Relaxed surfaces of BeCa7Mn16As16 (Cm)

Miller indices refer to the conventional cell with roughly a = 14.7 Å, b = 8.4 Å, c = 13.8 Å, beta = 90.2°. A slab's termination, or an adsorbate's site, needn't be the most stable one. Unless it was free, the lattice is the bulk crystal's, which may come from another functional.

A (201) slab (32 As, 2 Be, 14 Ca and 32 Mn atoms), relaxed in r2SCAN with the first 37 atoms held:
80
Lattice="8.3895 0 0 -4.1948 15.7353 0 0 0 26.6754" pbc="T T F"
Mn 2.076 0.886 10.807
Mn 6.314 0.886 10.807
As -1.966 10.151 11.41
As 1.966 10.151 11.41
As 0 2.226 11.527
As 4.195 2.21 11.466
Ca 2.117 4.365 11.716
Ca 6.272 4.365 11.716
Ca 4.195 12.294 11.683
As 0 6.505 11.919
As 4.195 6.609 11.972
As -2.122 14.419 11.963
As 2.122 14.419 11.963
Mn -2.051 7.901 12.621
Mn 2.051 7.901 12.621
Mn 0 15.683 12.608
Mn 4.195 15.722 12.696
Mn 4.195 2.61 14.007
Mn -2.029 10.515 13.98
Mn 2.029 10.515 13.98
Mn 0 2.596 14.084
As 4.195 11.772 14.616
As 2.098 3.935 14.723
As 6.291 3.935 14.723
As 0 11.831 14.728
Ca -2.048 13.946 14.847
Ca 2.048 13.946 14.847
Ca 0 6.099 14.962
Ca 4.195 6.11 14.967
As 4.195 0.393 15.174
As -2.076 8.28 15.166
As 2.076 8.28 15.166
As 0 0.316 15.341
Mn 4.195 9.564 15.816
Mn 2.112 1.715 15.94
Mn 6.278 1.715 15.94
Mn 0 9.634 15.908
Mn 2.107 7.08 7.837
Mn 6.283 7.08 7.837
Mn 4.195 14.956 7.86
As 0 8.379 8.082
Mn 0 14.926 8.102
As 2.099 0.504 8.212
As 6.29 0.504 8.212
As 4.195 8.4 8.164
Ca -2.123 10.532 8.457
Ca 2.123 10.532 8.457
Ca 0 2.665 8.6
Ca 4.195 2.67 8.564
As 2.109 4.781 8.681
As 6.281 4.781 8.681
As 4.195 12.632 8.658
As 0 12.549 8.941
Mn 0 6.06 9.344
Mn 4.195 6.095 9.413
Mn -2.141 13.933 9.481
Mn 2.141 13.933 9.481
Mn 0 8.625 10.65
Mn 4.195 8.8 10.732
Be 0 11.216 10.753
Mn 4.195 12.144 17.136
Mn 0 12.333 17.224
Be 4.195 14.653 17.152
Mn 2.117 4.397 17.295
Mn 6.273 4.397 17.295
As -2.231 13.634 17.877
As 2.231 13.634 17.877
As 0 5.679 17.964
As 4.195 5.752 17.951
Ca 4.195 0.009 18.131
Ca -2.073 7.778 18.109
Ca 2.073 7.778 18.109
As 4.195 9.936 18.402
As 2.144 2.105 18.468
As 6.245 2.105 18.468
As 0 10.035 18.486
Mn 0 3.287 18.719
Mn -2.131 11.305 18.73
Mn 2.131 11.305 18.73
Mn 4.195 3.442 18.832

A (201) slab (32 As, 2 Be, 14 Ca and 32 Mn atoms, net moment 0.1 μB), relaxed in r2SCAN with the first 32 atoms held:
80
Lattice="8.3895 0 0 -4.1948 15.7353 0 0 0 27.884" pbc="T T F"
Mn 4.195 12.123 11.946
Mn 0 12.308 12.034
Be 4.195 14.668 11.952
Mn 2.119 4.382 12.091
Mn 6.271 4.382 12.091
As 0 5.705 12.749
As -2.229 13.647 12.694
As 2.229 13.647 12.694
As 4.195 5.722 12.81
Ca 4.195 0.055 12.967
Ca -2.078 7.86 13
Ca 2.078 7.86 13
As 2.122 2.179 13.247
As 6.268 2.179 13.247
As 4.195 10.001 13.203
As 0 10.105 13.256
Mn 0 3.443 13.891
Mn -2.144 11.397 13.904
Mn 2.144 11.397 13.904
Mn 4.195 3.482 13.98
Mn 0 6.105 15.291
Mn -2.166 14.011 15.263
Mn 2.166 14.011 15.263
Mn 4.195 6.092 15.368
As 0 15.267 15.9
As 2.097 7.431 16.006
As 6.293 7.431 16.006
As 4.195 15.327 16.012
Ca 2.048 1.707 16.131
Ca 6.341 1.707 16.131
Ca 4.195 9.595 16.245
Ca 0 9.605 16.251
Mn 4.195 2.756 9.141
Mn -2.09 10.58 9.119
Mn 2.09 10.58 9.119
Mn 0 2.834 9.43
As 4.195 11.871 9.359
As 2.124 4.047 9.509
As 6.265 4.047 9.509
As 0 11.891 9.451
Ca 0 6.211 9.832
Ca -2.069 13.991 9.767
Ca 2.069 13.991 9.767
As 4.195 0.402 9.89
Ca 4.195 6.191 9.875
As -2.087 8.285 9.97
As 2.087 8.285 9.97
As 0 0.354 10.14
Mn 4.195 9.567 10.64
Mn 2.182 1.683 10.719
Mn 6.208 1.683 10.719
Mn 0 9.603 10.71
Mn 0 1.127 12.533
As 0 3.885 16.413
As -2.131 11.795 16.424
As 2.131 11.795 16.424
As 4.195 3.818 16.556
Mn 0 13.054 17.108
Mn 2.09 5.22 17.246
Mn 6.299 5.22 17.246
Mn 4.195 13.141 17.202
Mn 0 15.668 18.416
Mn 0 0.123 18.509
Be 4.195 2.467 18.453
Mn -1.981 7.87 18.61
Mn 1.981 7.87 18.61
As 2.23 1.42 19.142
As 6.16 1.42 19.142
As 4.195 9.127 19.221
As 0 9.282 19.185
Ca 0 3.555 19.432
Ca -2.107 11.25 19.388
Ca 2.107 11.25 19.388
As 2.096 5.556 19.693
As 6.293 5.556 19.693
As 0 13.46 19.675
As 4.195 13.555 19.759
Mn 4.195 6.709 19.933
Mn -2.063 14.822 20.003
Mn 2.063 14.822 20.003

A (11-1) slab (32 As, 2 Be, 14 Ca and 32 Mn atoms), relaxed in r2SCAN with the first 40 atoms held:
80
Lattice="8.4659 0 0 4.1991 15.6154 0 0 0 26.6344" pbc="T T F"
Mn 6.351 4.3 10.763
Mn 2.129 4.361 10.799
Mn 4.239 12.217 10.761
Mn 8.466 12.205 10.783
Be 7.226 0.064 10.873
As 8.44 5.642 11.44
As 10.623 13.632 11.426
As 4.259 5.624 11.511
As 6.34 13.456 11.455
Ca 2.108 7.806 11.686
Ca 6.342 7.826 11.702
Ca 8.313 15.599 11.701
As 6.397 2.002 11.882
As 4.219 9.975 11.936
As 2.134 2.152 11.955
As 8.497 9.973 11.967
Mn 8.48 3.384 12.582
Mn 6.365 11.258 12.621
Mn 10.604 11.319 12.621
Mn 4.236 3.385 12.664
Mn 8.417 6.037 13.97
Mn 6.304 13.862 13.974
Mn 10.612 13.915 14.014
Mn 4.226 6.023 14.065
As 2.098 7.347 14.668
As 6.341 7.344 14.703
As 4.238 15.161 14.722
As 8.448 15.162 14.676
Ca 2.084 1.63 14.855
Ca 4.255 9.515 14.925
Ca 8.476 9.508 14.946
Ca 6.386 1.63 14.964
As 8.412 3.808 15.13
As 6.365 11.632 15.177
As 10.605 11.661 15.168
As 4.189 3.793 15.315
Mn 2.014 5.139 15.766
Mn 8.472 12.947 15.847
Mn 6.333 5.125 15.918
Mn 4.266 12.961 15.884
Mn 4.104 2.752 7.788
Mn 10.526 10.554 7.847
Mn 6.291 10.565 7.873
Mn 8.373 2.753 8.055
As 2.028 4.031 8.198
As 6.245 4.024 8.156
As 4.167 11.848 8.162
As 8.409 11.835 8.183
Ca 8.415 6.185 8.54
Ca 10.462 13.939 8.452
As 4.111 0.435 8.608
Ca 4.179 6.17 8.588
Ca 6.25 13.952 8.598
As 10.54 8.249 8.68
As 6.305 8.256 8.694
As 8.317 0.411 8.909
Mn 6.147 1.752 9.3
Mn 4.182 9.546 9.385
Mn 8.428 9.54 9.405
Mn 2.049 1.724 9.463
Mn 4.337 0.023 17.235
Mn 2.204 7.726 17.217
Mn 4.275 15.598 17.246
Be 3.026 3.381 17.32
Mn 6.438 7.763 17.287
As 6.432 1.208 17.923
As 2.217 1.382 17.876
As 4.281 9.008 17.945
As 8.568 9.029 17.948
Ca 8.38 3.293 18.128
Ca 6.403 11.124 18.103
Ca 10.65 11.138 18.1
As 2.221 5.301 18.334
As 8.501 13.296 18.427
As 6.465 5.473 18.455
As 4.321 13.286 18.471
Mn 4.319 6.631 18.666
Mn 8.595 6.679 18.679
Mn 10.645 14.541 18.743
Mn 6.416 14.634 18.706
